Relaxed structures: Fr2PIBr4

In Fr2PIBr4, every P atom was replaced by As or Sb. Each began in the structure of Fr2PIBr4, and the atoms and the lattice relaxed within its symmetry.

Fr2PIBr4 (I4mm), relaxed in r2SCAN (our DFT code):
{"group": "I4mm", "cell": {"a": 8.266, "c": 10.027}, "sites": [["Br", "8c", 0.222, 0.222, 0.7466], ["Fr", "4b", 0, 0.5, 0.4965], ["I", "2a", 0, 0, 0.0155], ["P", "2a", 0, 0, 0.767]]}

Fr2PIBr4 (I4mm), relaxed in LDA+SOC (VASP):
{"group": "I4mm", "cell": {"a": 7.882, "c": 9.595}, "sites": [["Br", "8c", 0.2291, 0.2291, 0.7452], ["Fr", "4b", 0, 0.5, 0.495], ["I", "2a", 0, 0, 0.025], ["P", "2a", 0, 0, 0.7659]]}

Fr2PIBr4 (I4mm), relaxed in r2SCAN+SOC (our DFT code):
{"group": "I4mm", "cell": {"a": 8.263, "c": 10.016}, "sites": [["Br", "8c", 0.2224, 0.2224, 0.7466], ["Fr", "4b", 0, 0.5, 0.4965], ["I", "2a", 0, 0, 0.0159], ["P", "2a", 0, 0, 0.7667]]}

Fr2PIBr4 (I4mm), relaxed in MS0 (VASP):
{"group": "I4mm", "cell": {"a": 8.3, "c": 10.016}, "sites": [["Br", "8c", 0.2218, 0.2218, 0.7485], ["Fr", "4b", 0, 0.5, 0.4981], ["I", "2a", 0, 0, 0.0093], ["P", "2a", 0, 0, 0.7627]]}

Fr2PIBr4 (I4mm), relaxed in HSE06 (VASP):
{"group": "I4mm", "cell": {"a": 8.33, "c": 10.068}, "sites": [["Br", "8c", 0.2184, 0.2184, 0.7479], ["Fr", "4b", 0, 0.5, 0.4976], ["I", "2a", 0, 0, 0.0104], ["P", "2a", 0, 0, 0.765]]}

Fr2AsIBr4 (I4mm), relaxed in PBEsol (our DFT code):
{"group": "I4mm", "cell": {"a": 8.162, "c": 9.924}, "sites": [["As", "2a", 0, 0, 0.7669], ["Br", "8c", 0.2286, 0.2286, 0.7445], ["Fr", "4b", 0, 0.5, 0.4948], ["I", "2a", 0, 0, 0.0277]]}

Fr2AsIBr4 (I4mm), relaxed in r2SCAN+SOC (our DFT code):
{"group": "I4mm", "cell": {"a": 8.329, "c": 10.091}, "sites": [["As", "2a", 0, 0, 0.7656], ["Br", "8c", 0.2264, 0.2264, 0.7456], ["Fr", "4b", 0, 0.5, 0.4958], ["I", "2a", 0, 0, 0.0223]]}

Fr2AsIBr4 (I4mm), relaxed in MS0 (VASP):
{"group": "I4mm", "cell": {"a": 8.365, "c": 10.116}, "sites": [["As", "2a", 0, 0, 0.7652], ["Br", "8c", 0.2248, 0.2248, 0.7459], ["Fr", "4b", 0, 0.5, 0.496], ["I", "2a", 0, 0, 0.0212]]}

Fr2AsIBr4 (I4mm), relaxed in HSE06 (VASP):
{"group": "I4mm", "cell": {"a": 8.402, "c": 10.14}, "sites": [["As", "2a", 0, 0, 0.7648], ["Br", "8c", 0.2229, 0.2229, 0.7465], ["Fr", "4b", 0, 0.5, 0.4963], ["I", "2a", 0, 0, 0.0186]]}

Fr2SbIBr4 (I4mm), relaxed in PBEsol (our DFT code):
{"group": "I4mm", "cell": {"a": 8.274, "c": 9.994}, "sites": [["Br", "8c", 0.2383, 0.2383, 0.7484], ["Fr", "4b", 0, 0.5, 0.4971], ["I", "2a", 0, 0, 0.0243], ["Sb", "2a", 0, 0, 0.75]]}

Fr2SbIBr4 (I4mm), relaxed in LDA+SOC (VASP):
{"group": "I4mm", "cell": {"a": 8.006, "c": 9.802}, "sites": [["Br", "8c", 0.245, 0.245, 0.7495], ["Fr", "4b", 0, 0.5, 0.4977], ["I", "2a", 0, 0, 0.0237], ["Sb", "2a", 0, 0, 0.7448]]}

Fr2SbIBr4 (I4mm), relaxed in r2SCAN+SOC (our DFT code):
{"group": "I4mm", "cell": {"a": 8.431, "c": 10.168}, "sites": [["Br", "8c", 0.2357, 0.2357, 0.7493], ["Fr", "4b", 0, 0.5, 0.4984], ["I", "2a", 0, 0, 0.0194], ["Sb", "2a", 0, 0, 0.7488]]}

Fr2SbIBr4 (I4mm), relaxed in MS0 (VASP):
{"group": "I4mm", "cell": {"a": 8.479, "c": 10.206}, "sites": [["Br", "8c", 0.2341, 0.2341, 0.7489], ["Fr", "4b", 0, 0.5, 0.4979], ["I", "2a", 0, 0, 0.0203], ["Sb", "2a", 0, 0, 0.7504]]}

Fr2SbIBr4 (I4mm), relaxed in HSE06 (VASP):
{"group": "I4mm", "cell": {"a": 8.533, "c": 10.222}, "sites": [["Br", "8c", 0.2315, 0.2315, 0.7491], ["Fr", "4b", 0, 0.5, 0.4982], ["I", "2a", 0, 0, 0.0184], ["Sb", "2a", 0, 0, 0.7506]]}

Fr2AsIBr4 (I4mm), held on the lattice of Fr2PIBr4, relaxed in r2SCAN (our DFT code):
{"group": "I4mm", "cell": {"a": 8.265, "c": 10.032}, "sites": [["As", "2a", 0, 0, 0.7653], ["Br", "8c", 0.2278, 0.2278, 0.7457], ["Fr", "4b", 0, 0.5, 0.4956], ["I", "2a", 0, 0, 0.0227]]}

Fr2AsIBr4 (I4mm), held on the lattice of Fr2PIBr4, relaxed in PBEsol (our DFT code):
{"group": "I4mm", "cell": {"a": 8.084, "c": 9.849}, "sites": [["As", "2a", 0, 0, 0.7657], ["Br", "8c", 0.2306, 0.2306, 0.7447], ["Fr", "4b", 0, 0.5, 0.4947], ["I", "2a", 0, 0, 0.0279]]}

Fr2AsIBr4 (I4mm), held on the lattice of Fr2PIBr4, relaxed in r2SCAN+SOC (our DFT code):
{"group": "I4mm", "cell": {"a": 8.262, "c": 10.023}, "sites": [["As", "2a", 0, 0, 0.7648], ["Br", "8c", 0.228, 0.228, 0.7457], ["Fr", "4b", 0, 0.5, 0.4957], ["I", "2a", 0, 0, 0.0228]]}

Fr2AsIBr4 (I4mm), held on the lattice of Fr2PIBr4, relaxed in MS0 (VASP):
{"group": "I4mm", "cell": {"a": 8.294, "c": 10.024}, "sites": [["As", "2a", 0, 0, 0.7643], ["Br", "8c", 0.2265, 0.2265, 0.7459], ["Fr", "4b", 0, 0.5, 0.4958], ["I", "2a", 0, 0, 0.0223]]}

Fr2AsIBr4 (I4mm), held on the lattice of Fr2PIBr4, relaxed in HSE06 (VASP):
{"group": "I4mm", "cell": {"a": 8.33, "c": 10.071}, "sites": [["As", "2a", 0, 0, 0.7643], ["Br", "8c", 0.2246, 0.2246, 0.7466], ["Fr", "4b", 0, 0.5, 0.496], ["I", "2a", 0, 0, 0.0195]]}
